Relaxed structures from a DFT study of O on N's site at the threading mixed (a+c) dislocation in GaN (P63mc)

They can include metastable forms and reference structures, such as a clean host or a free molecule. Learned potentials proposed many of the starting structures, and made any amorphous part.

The defect in the dipole's cell (Ga336N335O, net moment 1 μB), relaxed in r2SCAN:
672
Lattice="19.2073 -19.3712 2.4399 18.9034 19.3712 -3.2153 0 0 10.3674" pbc="T T T"
N 16.958 11.992 -1.862
N 21.711 9.215 -1.774
N 20.172 11.984 -1.755
N 23.338 11.997 -1.793
N 15.487 14.84 -1.8
N 18.733 14.768 -1.654
N 21.924 14.763 -1.635
Ga 28.033 7.465 -1.505
Ga 13.68 10.156 -1.549
Ga 26.446 10.172 -1.372
N 20.628 17.536 -1.429
N 17.451 17.571 -1.437
Ga 16.895 10.115 -1.272
Ga 15.342 12.943 -1.31
Ga 24.909 7.431 -1.199
Ga 23.297 10.162 -1.179
Ga 24.936 12.92 -1.186
Ga 26.612 4.724 -1.121
Ga 18.548 7.348 -1.138
Ga 21.756 7.389 -1.083
Ga 20.114 10.132 -1.146
Ga 18.575 12.897 -1.124
Ga 21.774 12.908 -1.088
Ga 17.158 15.694 -0.994
Ga 20.337 4.612 -0.909
Ga 23.509 4.65 -0.933
Ga 20.361 15.671 -0.935
Ga 28.581 2.092 -0.77
Ga 25.458 1.917 -0.687
Ga 19.082 18.449 -0.71
Ga 35.34 0.967 -0.621
Ga 32.223 1.238 -0.578
Ga 19.146 1.821 -0.62
Ga 22.305 1.865 -0.628
Ga 30.303 -0.504 -0.489
N 32.553 4.771 -0.383
Ga 21.062 -0.928 -0.293
Ga 24.221 -0.89 -0.32
Ga 27.351 -0.801 -0.333
N 7.074 4.638 -0.282
Ga 12.852 0.539 -0.128
Ga 34.165 3.78 -0.111
N 10.348 4.572 -0.116
N 8.858 7.392 -0.064
Ga 26.211 -3.636 0.019
Ga 9.881 0.841 0.027
Ga 6.73 0.912 0.037
N 31.312 -4.408 0.132
Ga 3.565 0.918 0.051
N 10.522 10.202 0.099
Ga 29.488 -3.585 0.235
N 12.117 7.319 0.219
Ga 16.794 -3.798 0.317
Ga 5.44 3.694 0.262
Ga 8.651 3.663 0.328
N 29.553 4.805 0.278
N 13.713 4.405 0.4
N 27.978 7.477 0.433
N 13.725 10.17 0.424
Ga 7.208 6.466 0.452
Ga 11.924 3.575 0.553
Ga 10.427 6.41 0.638
N 15.331 7.277 0.592
N 26.404 10.189 0.572
Ga 31.278 -6.305 0.734
N 12.205 -4.766 0.724
Ga 31.181 4.059 0.718
N 24.891 7.422 0.746
N 16.919 10.119 0.694
N 15.379 12.964 0.658
Ga 15.399 -6.582 0.832
N 26.593 4.694 0.82
N 18.568 7.328 0.826
N 20.116 10.134 0.811
N 23.277 10.169 0.771
N 18.575 12.916 0.835
N 24.893 12.949 0.762
N 10.643 -7.43 0.881
N 17.136 4.499 0.932
Ga 29.605 6.618 0.885
N 21.761 7.375 0.871
Ga 12.082 9.199 0.867
N 21.75 12.929 0.865
N 33.476 -1.655 1.002
N 23.525 4.624 1.017
Ga 13.673 6.284 1.017
N 17.142 15.726 0.967
N 20.327 15.705 1.021
N 20.368 4.579 1.051
Ga 28.016 9.284 1.059
Ga 13.702 12.042 1.079
N 7.549 -7.381 1.233
Ga 13.848 -4.051 1.184
N 28.647 2.013 1.171
Ga 15.279 9.166 1.192
N 19.041 18.493 1.244
Ga 12.277 -6.576 1.332
N 9.225 -4.662 1.264
Ga 33.13 -3.545 1.257
N 35.352 1.03 1.339
N 32.238 1.335 1.347
N 19.176 1.776 1.34
N 22.34 1.833 1.33
N 25.5 1.878 1.272
Ga 26.499 6.54 1.316
Ga 24.876 9.255 1.341
N 30.291 -0.524 1.438
N 16.018 1.629 1.356
Ga 28.185 3.84 1.417
Ga 16.953 6.395 1.407
Ga 18.51 9.196 1.407
Ga 16.937 11.976 1.355
Ga 23.339 11.995 1.44
Ga 15.466 14.792 1.413
Ga 10.691 -9.23 1.498
N 6.159 -4.604 1.493
Ga 23.369 6.482 1.522
Ga 21.715 9.226 1.457
Ga 20.158 11.976 1.471
N 11.2 -1.983 1.56
N 24.245 -0.924 1.635
N 27.365 -0.841 1.613
Ga 15.613 3.503 1.593
Ga 20.19 6.449 1.552
Ga 18.709 14.742 1.568
Ga 21.904 14.747 1.594
N 8.055 -1.848 1.68
N 14.763 -1.372 1.703
N 17.908 -1.062 1.724
N 21.086 -0.968 1.664
Ga 35.14 -0.86 1.748
Ga 18.815 3.649 1.748
Ga 25.132 3.736 1.688
Ga 9.163 -6.498 1.777
Ga 10.831 -3.82 1.846
N 4.893 -1.831 1.758
N 12.835 0.568 1.802
Ga 21.998 3.697 1.773
N 34.139 3.865 1.821
Ga 17.432 17.53 1.787
Ga 20.602 17.511 1.798
N 23.031 -3.713 1.943
Ga 32.113 -0.594 1.888
N 19.875 -3.753 2.02
N 26.231 -3.671 1.98
N 3.59 0.942 2.006
N 6.754 0.939 1.991
N 9.895 0.881 1.979
Ga 27.152 1.041 2.002
Ga 30.353 1.464 2.028
N 23.063 -14.727 2.123
Ga 7.765 -3.706 2.131
Ga 17.675 0.826 2.107
Ga 20.811 0.908 2.081
Ga 23.972 0.951 2.051
Ga 33.852 2.012 2.145
N 19.893 -14.723 2.192
N 21.623 -6.49 2.187
N 24.816 -6.461 2.169
N 29.475 -3.547 2.163
Ga 14.657 0.575 2.25
N 5.464 3.718 2.219
N 21.625 -11.982 2.269
N 24.823 -11.972 2.251
N 23.267 -9.227 2.259
N 26.484 -9.202 2.318
N 28.056 -6.404 2.32
N 16.773 -3.885 2.254
Ga 4.629 -3.69 2.253
Ga 29.025 -1.673 2.331
N 8.68 3.697 2.291
N 16.773 -14.66 2.384
N 18.469 -11.971 2.43
N 20.091 -9.249 2.358
N 18.474 -6.54 2.371
Ga 19.558 -1.886 2.44
Ga 22.718 -1.842 2.384
Ga 25.877 -1.793 2.378
Ga 12.877 -1.396 2.403
Ga 9.704 -1.002 2.382
Ga 6.518 -0.93 2.449
N 7.229 6.485 2.412
Ga 19.606 -18.455 2.527
Ga 16.394 -2.037 2.533
Ga 3.345 -0.924 2.489
N 11.954 3.593 2.509
N 31.066 3.766 2.543
N 16.935 -9.257 2.617
N 10.461 6.427 2.605
Ga 21.472 -15.686 2.724
N 15.329 -11.938 2.749
N 31.348 -6.306 2.711
Ga 21.492 -4.624 2.688
Ga 24.665 -4.586 2.663
Ga 11.563 1.699 2.71
Ga 2.043 1.845 2.734
Ga 5.21 1.849 2.71
Ga 8.383 1.817 2.722
Ga 18.333 -15.678 2.839
Ga 23.238 -7.373 2.842
N 15.341 -6.56 2.77
Ga 27.919 -4.501 2.785
N 29.543 6.556 2.82
N 12.117 9.193 2.84
Ga 20.06 -12.92 2.941
Ga 23.22 -12.91 2.852
Ga 21.695 -10.155 2.937
Ga 24.873 -10.129 2.91
Ga 20.089 -7.411 2.949
Ga 26.442 -7.331 2.897
Ga 18.39 -4.684 2.857
Ga 7.096 4.612 2.94
Ga 32.676 4.699 2.859
Ga 28.084 -10.117 3.035
N 13.786 -9.237 3.009
N 13.729 -3.782 3.003
N 13.736 6.295 2.995
N 27.968 9.253 3
Ga 18.551 -10.163 3.116
Ga 29.679 -7.279 3.141
Ga 10.357 4.529 3.097
N 13.722 12.059 3.051
Ga 16.935 -12.886 3.176
N 12.2 -11.89 3.197
Ga 16.969 -7.439 3.233
N 33.136 -3.529 3.217
Ga 8.849 7.376 3.152
N 15.311 9.167 3.163
N 12.214 -6.525 3.271
Ga 15.319 -4.72 3.328
N 26.448 6.493 3.26
N 24.851 9.236 3.288
Ga 10.489 10.188 3.311
N 16.957 11.993 3.322
Ga 15.412 -10.141 3.444
N 10.635 -9.202 3.438
Ga 31.403 -4.453 3.383
N 28.097 3.744 3.356
N 16.982 6.375 3.373
Ga 12.08 7.294 3.429
N 18.527 9.193 3.368
N 21.711 9.215 3.41
N 20.172 11.984 3.429
N 23.338 11.997 3.391
N 15.483 14.845 3.385
N 15.546 3.514 3.531
Ga 29.686 4.764 3.497
N 20.183 6.425 3.509
N 23.339 6.449 3.473
N 18.732 14.768 3.53
N 21.924 14.763 3.549
Ga 13.824 -12.803 3.588
N 25.073 3.682 3.634
Ga 13.762 4.417 3.64
Ga 13.68 10.157 3.635
Ga 13.84 -7.44 3.668
N 9.104 -6.46 3.72
N 35.106 -0.816 3.702
N 18.775 3.617 3.706
N 21.952 3.654 3.727
Ga 28.035 7.463 3.675
N 17.45 17.57 3.747
N 10.736 -3.738 3.782
N 32.1 -0.566 3.829
Ga 15.297 7.286 3.803
Ga 26.446 10.172 3.811
N 20.628 17.536 3.755
Ga 12.265 -10.099 3.867
Ga 16.894 10.115 3.912
Ga 15.341 12.945 3.874
Ga 12.351 -4.724 3.97
N 20.762 0.859 4.035
N 23.919 0.899 4.008
N 27.104 0.988 3.966
N 30.292 1.339 3.975
Ga 18.548 7.348 4.046
Ga 24.91 7.43 3.984
Ga 20.114 10.132 4.038
Ga 23.297 10.162 4.005
Ga 24.936 12.92 3.997
Ga 10.708 -7.41 4.125
N 7.7 -3.658 4.077
N 17.628 0.786 4.057
N 33.831 2.094 4.098
Ga 17.088 4.551 4.145
Ga 26.616 4.724 4.059
Ga 21.756 7.389 4.101
Ga 18.575 12.897 4.059
Ga 21.774 12.908 4.096
N 4.579 -3.651 4.204
Ga 33.475 -1.742 4.233
N 14.622 0.547 4.183
Ga 17.157 15.693 4.19
Ga 20.361 15.671 4.248
N 22.673 -1.891 4.339
N 25.84 -1.843 4.336
N 28.968 -1.754 4.3
N 12.826 -1.327 4.339
N 9.645 -0.953 4.342
Ga 20.338 4.612 4.275
Ga 23.511 4.65 4.25
N 19.511 -1.939 4.395
N 3.295 -0.882 4.443
N 6.461 -0.884 4.404
Ga 28.608 2.096 4.412
N 19.627 -18.421 4.483
Ga 7.574 -7.38 4.474
Ga 9.254 -4.687 4.507
N 16.394 -2.114 4.483
Ga 25.466 1.918 4.5
Ga 19.082 18.448 4.475
N 21.444 -4.664 4.64
N 24.641 -4.619 4.623
Ga 30.33 -0.544 4.613
Ga 35.335 0.968 4.559
Ga 32.188 1.274 4.576
Ga 15.992 1.712 4.577
Ga 19.147 1.821 4.564
Ga 22.308 1.866 4.557
N 21.489 -15.662 4.677
Ga 6.152 -4.62 4.729
N 11.5 1.779 4.668
N 1.992 1.887 4.687
N 5.164 1.889 4.665
N 8.343 1.863 4.679
N 18.338 -15.643 4.788
N 23.228 -12.893 4.806
N 23.218 -7.388 4.797
N 18.316 -4.74 4.802
N 27.912 -4.555 4.754
Ga 11.15 -2.069 4.794
Ga 27.365 -0.803 4.841
N 32.6 4.826 4.792
N 20.052 -12.903 4.89
N 21.681 -10.152 4.887
N 24.877 -10.126 4.867
N 20.045 -7.43 4.896
N 26.444 -7.348 4.86
Ga 8.025 -1.882 4.907
Ga 14.738 -1.284 4.94
Ga 17.888 -0.997 4.946
Ga 21.064 -0.927 4.891
Ga 24.224 -0.888 4.863
N 7.074 4.638 4.902
N 28.106 -10.117 5.001
Ga 4.866 -1.853 4.986
N 16.907 -12.861 5.117
N 18.516 -10.161 5.061
N 29.715 -7.296 5.114
Ga 12.853 0.539 5.055
Ga 34.175 3.789 5.067
N 10.348 4.572 5.068
N 8.858 7.391 5.119
Ga 18.094 -17.508 5.247
N 16.902 -7.467 5.176
Ga 23.011 -3.679 5.17
Ga 26.213 -3.637 5.201
Ga 9.881 0.841 5.211
Ga 3.565 0.918 5.234
Ga 6.73 0.912 5.221
N 15.204 -4.809 5.266
N 31.315 -4.404 5.317
Ga 19.864 -3.711 5.253
N 10.522 10.2 5.283
Ga 19.951 -14.756 5.426
Ga 23.103 -14.753 5.352
N 15.358 -10.154 5.385
Ga 21.624 -6.462 5.419
Ga 24.801 -6.434 5.395
Ga 29.489 -3.58 5.412
Ga 5.441 3.694 5.446
N 29.533 4.837 5.441
N 12.117 7.318 5.403
N 13.762 -12.833 5.526
Ga 21.659 -11.992 5.502
Ga 24.836 -11.98 5.477
Ga 23.275 -9.217 5.489
Ga 26.473 -9.197 5.54
Ga 28.021 -6.388 5.536
Ga 16.795 -3.797 5.5
Ga 8.651 3.662 5.512
Ga 16.859 -14.706 5.626
Ga 20.12 -9.238 5.594
N 13.767 -7.474 5.608
Ga 18.498 -6.508 5.612
N 13.713 4.405 5.583
Ga 7.208 6.466 5.636
N 27.971 7.488 5.616
N 13.725 10.169 5.607
Ga 18.526 -11.985 5.669
Ga 11.924 3.574 5.736
N 12.203 -10.128 5.807
Ga 31.194 4.183 5.832
Ga 10.427 6.409 5.822
N 15.332 7.276 5.776
N 26.401 10.193 5.755
N 15.378 12.964 5.841
Ga 16.987 -9.262 5.858
Ga 31.278 -6.304 5.917
N 12.205 -4.766 5.907
N 24.889 7.423 5.93
N 16.919 10.119 5.877
N 24.892 12.951 5.946
Ga 15.403 -11.964 5.987
Ga 15.4 -6.582 6.015
N 26.592 4.698 6.001
N 18.568 7.328 6.009
N 20.116 10.134 5.995
N 23.277 10.17 5.955
N 18.575 12.916 6.019
N 21.75 12.93 6.049
N 10.643 -7.429 6.064
N 17.137 4.499 6.116
Ga 29.597 6.641 6.065
N 21.761 7.375 6.055
Ga 12.082 9.198 6.051
N 33.464 -1.645 6.199
N 20.37 4.579 6.235
N 23.528 4.623 6.202
Ga 13.673 6.283 6.201
Ga 28.013 9.292 6.243
N 17.14 15.726 6.151
N 20.326 15.705 6.204
Ga 13.845 -9.261 6.252
Ga 13.702 12.04 6.262
Ga 12.273 -11.921 6.44
N 7.549 -7.381 6.417
N 9.225 -4.662 6.447
Ga 13.848 -4.051 6.367
Ga 33.12 -3.541 6.439
N 28.719 2.022 6.371
Ga 15.279 9.166 6.375
N 19.037 18.492 6.428
Ga 12.277 -6.576 6.515
O 30.366 -0.812 6.526
N 35.347 1.021 6.519
N 32.184 1.314 6.532
N 16.019 1.629 6.54
N 19.18 1.776 6.524
N 22.35 1.832 6.514
N 25.527 1.877 6.459
Ga 26.497 6.544 6.5
Ga 24.875 9.256 6.525
Ga 16.936 11.976 6.539
Ga 28.185 3.853 6.588
Ga 16.954 6.395 6.591
Ga 18.51 9.196 6.59
Ga 21.715 9.226 6.64
Ga 23.338 11.996 6.624
Ga 15.463 14.792 6.596
Ga 10.691 -9.23 6.68
N 6.159 -4.604 6.677
N 11.201 -1.983 6.744
Ga 20.19 6.449 6.735
Ga 23.369 6.482 6.706
Ga 20.158 11.976 6.655
N 21.093 -0.967 6.848
N 24.262 -0.922 6.818
N 27.416 -0.84 6.796
Ga 15.614 3.503 6.777
Ga 18.708 14.742 6.751
Ga 21.904 14.747 6.778
N 4.893 -1.831 6.942
N 8.056 -1.848 6.864
N 14.765 -1.371 6.886
N 17.911 -1.061 6.908
Ga 35.138 -0.867 6.935
Ga 18.816 3.649 6.932
Ga 25.137 3.735 6.871
Ga 9.162 -6.498 6.96
Ga 10.831 -3.82 7.03
N 12.836 0.568 6.986
Ga 22.001 3.697 6.957
N 34.126 3.847 7.002
Ga 17.426 17.53 6.972
Ga 20.6 17.511 6.981
N 23.035 -3.71 7.127
Ga 32.111 -0.561 7.085
N 18.039 -17.458 7.201
N 19.878 -3.751 7.204
N 26.239 -3.668 7.163
N 3.589 0.942 7.189
N 6.753 0.939 7.175
N 9.895 0.881 7.163
Ga 23.988 0.953 7.233
Ga 27.2 1.047 7.183
N 23.065 -14.727 7.306
Ga 7.765 -3.706 7.315
Ga 17.678 0.826 7.291
Ga 20.817 0.909 7.265
Ga 30.479 1.901 7.33
Ga 33.85 1.991 7.317
N 19.896 -14.722 7.375
N 24.824 -11.972 7.434
N 23.268 -9.226 7.443
N 21.625 -6.487 7.371
N 24.817 -6.459 7.353
N 16.774 -3.883 7.437
Ga 4.629 -3.69 7.437
N 29.48 -3.577 7.351
Ga 14.658 0.575 7.434
N 5.463 3.718 7.403
N 21.627 -11.981 7.453
N 20.093 -9.246 7.541
N 26.484 -9.204 7.502
N 28.055 -6.413 7.502
Ga 29.002 -1.734 7.549
N 8.679 3.697 7.475
N 16.784 -14.654 7.57
N 18.474 -11.967 7.614
N 18.477 -6.536 7.555
Ga 19.563 -1.884 7.624
Ga 22.727 -1.839 7.567
Ga 25.893 -1.786 7.558
Ga 12.878 -1.397 7.587
Ga 9.704 -1.002 7.566
Ga 6.518 -0.93 7.633
N 7.228 6.485 7.596
Ga 19.605 -18.454 7.71
Ga 16.396 -2.035 7.716
Ga 3.345 -0.924 7.672
N 11.954 3.593 7.693
N 31.043 3.797 7.661
N 16.941 -9.25 7.8
Ga 24.668 -4.582 7.847
N 10.461 6.427 7.788
Ga 21.474 -15.686 7.908
N 15.345 -11.919 7.93
N 31.347 -6.31 7.893
Ga 21.494 -4.622 7.872
Ga 11.563 1.699 7.894
Ga 2.042 1.845 7.917
Ga 5.21 1.849 7.894
Ga 8.383 1.817 7.906
Ga 18.338 -15.678 8.023
Ga 23.221 -12.91 8.036
Ga 23.239 -7.372 8.025
N 15.342 -6.557 7.954
Ga 18.392 -4.681 8.041
Ga 27.915 -4.519 7.971
N 29.542 6.555 8.004
N 12.117 9.193 8.024
Ga 20.062 -12.919 8.124
Ga 21.697 -10.154 8.12
Ga 24.873 -10.13 8.094
Ga 20.091 -7.409 8.133
Ga 26.44 -7.335 8.081
Ga 7.096 4.612 8.123
Ga 32.684 4.681 8.056
Ga 28.083 -10.119 8.219
N 13.789 -9.232 8.192
N 13.729 -3.78 8.186
N 13.736 6.295 8.178
N 27.968 9.254 8.184
N 13.722 12.058 8.235
Ga 18.554 -10.16 8.3
Ga 29.68 -7.283 8.325
Ga 10.357 4.529 8.281
Ga 8.849 7.375 8.336
N 15.311 9.166 8.347
Ga 16.941 -12.881 8.359
N 12.206 -11.881 8.383
Ga 16.972 -7.434 8.417
N 33.129 -3.534 8.399
N 26.447 6.493 8.443
N 12.214 -6.523 8.455
Ga 15.32 -4.717 8.511
N 28.097 3.749 8.532
N 24.851 9.236 8.472
Ga 10.488 10.187 8.495
Ga 15.419 -10.128 8.628
N 10.634 -9.198 8.622
Ga 31.396 -4.458 8.566
N 16.982 6.375 8.557
Ga 12.08 7.294 8.613
N 18.527 9.192 8.552
N 15.546 3.514 8.714
Ga 29.669 4.784 8.714
N 20.182 6.425 8.692
N 23.339 6.449 8.656
Ga 13.846 -12.764 8.775
N 25.071 3.682 8.817
Ga 13.761 4.416 8.824
Ga 13.842 -7.435 8.852
N 9.103 -6.458 8.904
N 35.096 -0.818 8.887
N 18.774 3.617 8.89
N 21.951 3.653 8.91
N 10.736 -3.737 8.965
N 32.059 -0.58 8.998
Ga 15.297 7.285 8.987
Ga 12.266 -10.089 9.05
N 27.091 0.983 9.137
Ga 12.352 -4.722 9.153
N 17.627 0.785 9.24
N 20.76 0.858 9.218
N 23.914 0.897 9.189
N 30.306 1.39 9.169
Ga 10.708 -7.406 9.309
N 7.699 -3.657 9.261
N 33.835 2.083 9.264
Ga 17.088 4.551 9.329
N 4.578 -3.65 9.388
Ga 33.455 -1.747 9.405
N 14.621 0.547 9.367
N 22.67 -1.892 9.522
N 25.835 -1.844 9.512
N 28.967 -1.737 9.48
N 12.825 -1.327 9.523
N 9.644 -0.952 9.525
N 19.509 -1.94 9.578
N 3.293 -0.882 9.627
N 6.46 -0.884 9.588
N 19.624 -18.422 9.666
Ga 7.573 -7.377 9.658
Ga 9.254 -4.685 9.691
N 16.393 -2.115 9.667
N 21.443 -4.665 9.824
N 24.64 -4.619 9.806
Ga 15.991 1.711 9.761
N 5.164 1.889 9.848
N 21.487 -15.662 9.861
Ga 6.151 -4.618 9.913
N 27.91 -4.554 9.938
N 11.5 1.779 9.852
N 1.992 1.887 9.871
N 8.342 1.864 9.862
N 18.334 -15.646 9.973
N 23.227 -12.894 9.99
N 23.217 -7.389 9.98
N 26.444 -7.348 10.045
N 18.314 -4.742 9.986
Ga 11.149 -2.069 9.977
N 20.049 -12.904 10.074
N 21.679 -10.153 10.071
N 24.877 -10.126 10.051
N 20.044 -7.432 10.08
Ga 8.025 -1.881 10.091
Ga 14.737 -1.285 10.124
Ga 17.887 -0.997 10.13
N 18.513 -10.165 10.245
N 28.106 -10.118 10.185
Ga 4.865 -1.853 10.17
N 16.901 -12.869 10.302
N 29.714 -7.296 10.298
Ga 18.091 -17.511 10.43
N 16.9 -7.471 10.36
N 15.202 -4.81 10.449
Ga 19.863 -3.712 10.437
Ga 23.01 -3.68 10.354
Ga 23.101 -14.754 10.536
Ga 19.948 -14.758 10.61
N 15.354 -10.162 10.57
Ga 21.623 -6.463 10.603
Ga 24.8 -6.434 10.578
N 13.753 -12.854 10.715
Ga 21.657 -11.993 10.686
Ga 24.835 -11.981 10.66
Ga 23.274 -9.217 10.673
Ga 26.472 -9.197 10.724
Ga 28.021 -6.388 10.723
Ga 16.851 -14.715 10.809
Ga 20.118 -9.24 10.778
N 13.766 -7.475 10.792
Ga 18.496 -6.51 10.796
Ga 18.522 -11.99 10.853
N 12.203 -10.13 10.989
Ga 16.984 -9.266 11.043
Ga 15.398 -11.973 11.177
Ga 13.844 -9.262 11.437
Ga 12.272 -11.92 11.627
N 18.04 -17.459 12.383
